Relaxed surfaces of Zn3N2 (P-3m1)

Miller indices refer to the conventional cell with roughly a = 3.4 Å, c = 38.1 Å. A slab's termination, or an adsorbate's site, needn't be the most stable one. Unless it was free, the lattice is the bulk crystal's, which may come from another functional.

A (0001) slab (12 N and 18 Zn atoms), relaxed in r2SCAN with the first 21 atoms held:
30
Lattice="3.4333 0 0 -1.7166 2.9733 0 0 0 49.8502" pbc="T T F"
Zn 0 1.982 11.273
Zn 1.717 0.991 13.393
N 0 1.982 13.661
Zn 0 1.982 15.504
N 0 1.982 17.348
Zn 0 0 17.611
Zn 0 1.982 19.732
N 1.717 0.991 20.049
Zn 1.717 0.991 21.887
N 1.717 0.991 23.721
Zn 0 0 24.023
Zn 1.717 0.991 25.996
N 0 0 26.304
Zn 0 0 28.137
N 0 0 29.969
Zn 0 1.982 30.277
Zn 0 0 32.25
N 0 1.982 32.552
Zn 0 1.982 34.387
N 0 1.982 36.225
Zn 1.717 0.991 36.541
Zn 1.717 0.991 7.063
N 0 0 7.268
Zn 0 0 9.117
N 0 0 10.959
Zn 0 0 38.664
N 1.717 0.991 38.923
Zn 1.717 0.991 40.77
N 1.717 0.991 42.619
Zn 0 1.982 42.825

A (01-12) slab (48 N and 72 Zn atoms), relaxed in r2SCAN with the first 56 atoms held:
120
Lattice="3.4333 0 0 0 38.4919 0 0 0 25.3757" pbc="T T F"
Zn 0 11.095 10.559
Zn 1.717 17.438 10.571
Zn 0 23.77 10.583
Zn 0 36.672 10.572
N 1.717 2.278 10.935
N 0 8.74 10.927
N 1.717 15.19 10.922
N 0 21.515 10.936
N 1.717 27.849 10.949
N 0 34.313 10.941
Zn 1.717 0.459 11.219
Zn 0 6.918 11.212
Zn 1.717 13.377 11.205
Zn 0 19.705 11.219
Zn 1.717 26.033 11.233
Zn 0 32.493 11.226
N 0 5.097 11.497
N 1.717 11.561 11.489
N 0 17.895 11.502
N 1.717 24.221 11.516
N 0 30.67 11.511
N 1.717 37.133 11.503
Zn 0 2.738 11.866
Zn 0 15.641 11.855
Zn 1.717 21.973 11.868
Zn 0 28.315 11.879
Zn 1.717 4.986 12.518
Zn 1.717 30.564 12.531
Zn 0 9.306 12.845
Zn 0 34.884 12.858
Zn 1.717 11.555 13.497
Zn 0 17.897 13.508
Zn 1.717 24.229 13.521
Zn 1.717 37.132 13.51
N 0 2.737 13.872
N 1.717 9.2 13.865
N 0 15.649 13.86
N 1.717 21.975 13.874
N 0 28.309 13.886
N 1.717 34.773 13.879
Zn 1.717 7.377 14.15
Zn 0 13.837 14.143
Zn 0 0.919 14.157
Zn 1.717 20.165 14.157
Zn 0 26.493 14.17
Zn 1.717 32.952 14.163
N 1.717 5.557 14.435
N 0 12.021 14.427
N 1.717 18.355 14.44
N 1.717 31.13 14.448
N 0 37.592 14.441
N 0 24.68 14.454
Zn 1.717 3.198 14.803
Zn 1.717 16.1 14.792
Zn 0 22.432 14.805
Zn 1.717 28.775 14.817
Zn 0 8.739 7.27
Zn 0 34.384 7.479
Zn 1.717 10.656 7.849
Zn 0 16.816 7.939
Zn 1.717 36.399 7.872
N 1.717 8.281 7.953
Zn 0 13.041 7.99
N 0 14.829 7.994
Zn 1.717 19.324 8.03
N 1.717 21.127 8.016
Zn 1.717 23.12 7.982
N 1.717 33.849 7.993
Zn 1.717 6.38 8.093
Zn 1.717 31.947 8.099
N 0 1.954 8.162
Zn 0 0.194 8.27
Zn 0 25.671 8.328
N 0 27.463 8.255
N 0 11.228 8.429
N 0 36.789 8.449
N 1.717 17.536 8.466
N 0 23.841 8.52
N 1.717 4.692 8.673
N 1.717 30.258 8.675
Zn 1.717 2.54 8.813
Zn 1.717 28.07 8.833
Zn 1.717 15.008 8.953
Zn 0 21.309 8.955
Zn 0 4.628 9.545
Zn 0 30.198 9.549
Zn 1.717 8.716 9.981
Zn 1.717 34.316 10.018
Zn 0 5.554 15.358
Zn 0 31.153 15.395
Zn 1.717 9.672 15.826
Zn 1.717 35.242 15.83
Zn 1.717 18.561 16.421
Zn 0 24.862 16.423
Zn 0 11.8 16.542
Zn 0 37.33 16.563
N 0 9.612 16.701
N 0 35.178 16.702
N 1.717 3.081 16.927
N 1.717 16.029 16.855
N 0 22.334 16.91
N 1.717 28.642 16.946
Zn 1.717 14.199 17.048
Zn 1.717 1.184 17.106
N 1.717 12.407 17.121
N 1.717 37.916 17.214
Zn 0 7.923 17.277
Zn 0 20.546 17.346
Zn 0 33.49 17.282
N 0 6.021 17.383
Zn 0 16.75 17.393
N 0 18.743 17.359
Zn 1.717 23.054 17.437
N 1.717 25.041 17.382
Zn 1.717 26.829 17.386
N 0 31.589 17.423
Zn 0 3.471 17.503
Zn 0 29.214 17.526
Zn 1.717 5.486 17.896
Zn 1.717 31.131 18.106

A (01-13) slab (48 N and 72 Zn atoms), relaxed in r2SCAN with the first 49 atoms held:
120
Lattice="3.4333 0 0 -1.7166 39.0619 0 0 0 26.9495" pbc="T T F"
N 1.717 11.77 11.238
Zn 0 7.119 11.311
Zn 0 15.865 11.295
Zn 1.717 37.42 11.33
N 1.717 2.471 11.383
N 0 5.325 11.732
Zn 1.717 0.679 11.803
N 1.717 35.095 11.875
N 0 37.949 12.223
Zn 0 3 12.277
Zn 1.717 24.555 12.311
Zn 1.717 33.301 12.296
N 0 28.65 12.369
N 1.717 31.505 12.717
Zn 1.717 5.29 12.758
Zn 0 9.623 12.759
Zn 0 18.239 12.774
N 1.717 22.333 12.832
Zn 0 26.861 12.788
Zn 1.717 11.914 13.24
N 0 25.075 13.207
N 0 16.024 13.294
Zn 1.717 20.549 13.251
Zn 1.717 29.185 13.261
Zn 0 14.238 13.713
N 1.717 18.766 13.669
Zn 0 22.86 13.727
Zn 0 31.476 13.742
Zn 1.717 35.809 13.743
N 1.717 9.594 13.784
N 0 12.449 14.133
Zn 1.717 7.798 14.206
Zn 1.717 16.544 14.19
Zn 0 38.099 14.224
N 0 3.15 14.278
N 1.717 6.004 14.626
Zn 0 1.358 14.698
N 0 35.774 14.77
N 1.717 38.628 15.118
Zn 1.717 3.679 15.172
Zn 0 25.234 15.206
Zn 0 33.98 15.19
N 1.717 29.329 15.263
N 0 32.184 15.612
Zn 0 5.969 15.652
Zn 1.717 10.302 15.654
Zn 1.717 18.918 15.669
N 0 23.012 15.727
Zn 1.717 27.54 15.683
Zn 0 8.561 7.326
N 1.717 8.241 7.851
Zn 1.717 6.336 8.166
Zn 1.717 34.902 8.409
N 0 1.954 8.642
Zn 0 36.944 8.661
Zn 0 0.205 8.888
N 1.717 4.73 8.94
N 0 34.405 8.969
Zn 0 32.515 9.221
N 1.717 37.39 9.207
Zn 1.717 2.575 9.25
N 1.717 28.041 9.716
Zn 0 4.725 9.814
Zn 1.717 8.886 9.803
Zn 0 23.686 9.771
Zn 1.717 26.259 9.917
N 0 30.871 9.92
N 0 21.693 9.959
Zn 1.717 17.376 10.099
Zn 0 19.895 10.085
N 1.717 24.448 10.246
Zn 0 28.7 10.241
N 1.717 15.388 10.42
N 0 18.13 10.62
Zn 0 11.134 10.716
Zn 1.717 13.596 10.679
N 0 8.948 10.783
Zn 1.717 30.882 10.797
Zn 1.717 21.956 10.878
Zn 0 35.026 10.95
Zn 0 21.227 16.117
N 1.717 25.743 16.08
Zn 0 29.861 16.116
N 1.717 16.733 16.227
Zn 0 12.407 16.251
Zn 1.717 14.916 16.542
N 0 19.442 16.516
N 0 10.297 16.552
Zn 1.717 32.282 16.554
Zn 1.717 23.502 16.685
Zn 0 36.393 16.68
N 1.717 13.123 16.894
Zn 0 8.64 17.248
Zn 0 17.213 17.166
Zn 1.717 38.538 17.25
N 1.717 3.744 17.303
N 0 6.765 17.548
Zn 1.717 1.868 17.605
N 1.717 36.399 17.556
N 1.717 0.118 17.841
Zn 0 4.181 17.928
Zn 1.717 26.087 18.027
Zn 1.717 6.234 18.147
N 0 29.896 18.268
Zn 1.717 34.757 18.258
Zn 0 19.802 18.478
N 1.717 32.871 18.542
N 1.717 23.602 18.766
Zn 0 28.124 18.846
Zn 1.717 30.506 18.803
Zn 1.717 13.311 18.887
N 0 26.34 18.974
N 0 17.305 19.224
Zn 0 24.375 19.22
Zn 1.717 21.846 19.311
Zn 0 32.462 19.253
N 1.717 20.048 19.408
Zn 0 15.49 19.524
N 0 13.682 19.586
Zn 1.717 18.083 19.678

A (01-11) slab (48 N and 72 Zn atoms), relaxed in r2SCAN with the first 52 atoms held:
120
Lattice="3.4333 0 0 -1.7166 38.1459 0 0 0 27.2791" pbc="T T F"
Zn 0 6.672 11.245
N 0 4.834 11.389
Zn 1.717 17.209 11.416
Zn 0 29.915 11.416
Zn 0 2.454 11.575
N 1.717 14.941 11.593
Zn 1.717 13.112 11.736
N 1.717 11.28 11.879
Zn 0 23.522 11.916
N 0 21.247 12.094
Zn 1.717 34.197 12.076
Zn 0 19.421 12.237
Zn 1.717 4.645 12.398
N 0 17.594 12.38
Zn 0 15.319 12.557
N 1.717 27.561 12.594
Zn 1.717 25.729 12.738
N 1.717 23.9 12.881
Zn 0 36.387 12.899
Zn 0 8.927 13.057
Zn 1.717 21.632 13.058
N 0 34.007 13.085
Zn 0 32.169 13.228
N 0 30.33 13.372
N 0 2.298 13.575
Zn 0 27.954 13.558
Zn 0 0.464 13.719
Zn 1.717 11.119 13.88
N 1.717 36.775 13.862
N 1.717 8.742 14.066
Zn 1.717 6.903 14.21
N 1.717 5.066 14.353
Zn 0 17.441 14.38
Zn 1.717 30.146 14.381
Zn 1.717 2.686 14.539
N 0 15.173 14.557
Zn 0 13.344 14.7
N 0 11.512 14.843
Zn 1.717 23.754 14.88
Zn 0 34.428 15.04
N 1.717 21.479 15.058
Zn 1.717 19.652 15.201
N 1.717 17.826 15.344
Zn 0 4.876 15.362
Zn 1.717 15.551 15.522
N 0 27.793 15.559
Zn 0 25.961 15.702
N 0 24.132 15.845
Zn 1.717 36.619 15.863
Zn 1.717 9.158 16.021
Zn 0 21.863 16.022
N 1.717 34.238 16.049
Zn 0 35.911 7.162
Zn 0 0.069 7.55
Zn 0 8.757 7.47
N 1.717 36.298 7.567
N 0 1.768 7.957
Zn 1.717 6.28 8.051
N 1.717 8.181 8.064
Zn 1.717 10.653 8.162
Zn 1.717 2.453 8.517
N 1.717 4.551 8.527
Zn 0 12.994 8.515
N 0 14.778 8.648
Zn 0 16.766 8.745
N 0 11.15 8.812
Zn 1.717 19.26 9.022
N 1.717 21.057 9.152
N 1.717 17.445 9.321
Zn 1.717 23.045 9.265
Zn 0 4.485 9.424
Zn 1.717 14.893 9.617
Zn 1.717 36.472 9.675
Zn 0 25.551 9.8
N 0 23.715 9.86
N 0 27.337 9.864
Zn 0 34.418 9.905
Zn 1.717 8.523 10.1
Zn 0 21.178 10.103
Zn 1.717 31.812 10.1
N 1.717 33.689 10.108
Zn 1.717 27.943 10.466
N 1.717 30.075 10.544
Zn 1.717 0.307 10.557
N 0 36.532 10.631
N 1.717 2.126 10.711
N 0 8.532 11.045
Zn 0 10.859 10.957
Zn 1.717 32.431 16.273
N 1.717 30.539 16.413
Zn 1.717 28.186 16.462
N 1.717 2.441 16.699
N 0 36.919 16.71
Zn 1.717 0.545 16.81
N 0 8.973 16.892
Zn 0 11.143 16.957
Zn 0 2.801 17.317
Zn 0 7.248 17.342
Zn 1.717 17.864 17.335
Zn 0 30.494 17.283
N 0 5.335 17.379
N 1.717 11.698 17.576
Zn 1.717 13.488 17.629
N 1.717 15.324 17.573
Zn 0 24.122 17.823
Zn 1.717 4.8 17.891
N 0 21.58 18.107
Zn 1.717 34.574 18.076
Zn 0 15.989 18.173
N 0 17.972 18.289
Zn 0 19.768 18.407
N 1.717 27.813 18.603
Zn 1.717 22.238 18.701
N 1.717 24.212 18.803
Zn 1.717 25.99 18.931
N 0 34.175 18.851
Zn 0 28.377 19.065
Zn 0 32.478 19.307
N 0 30.546 19.469
Zn 1.717 30.27 20.079
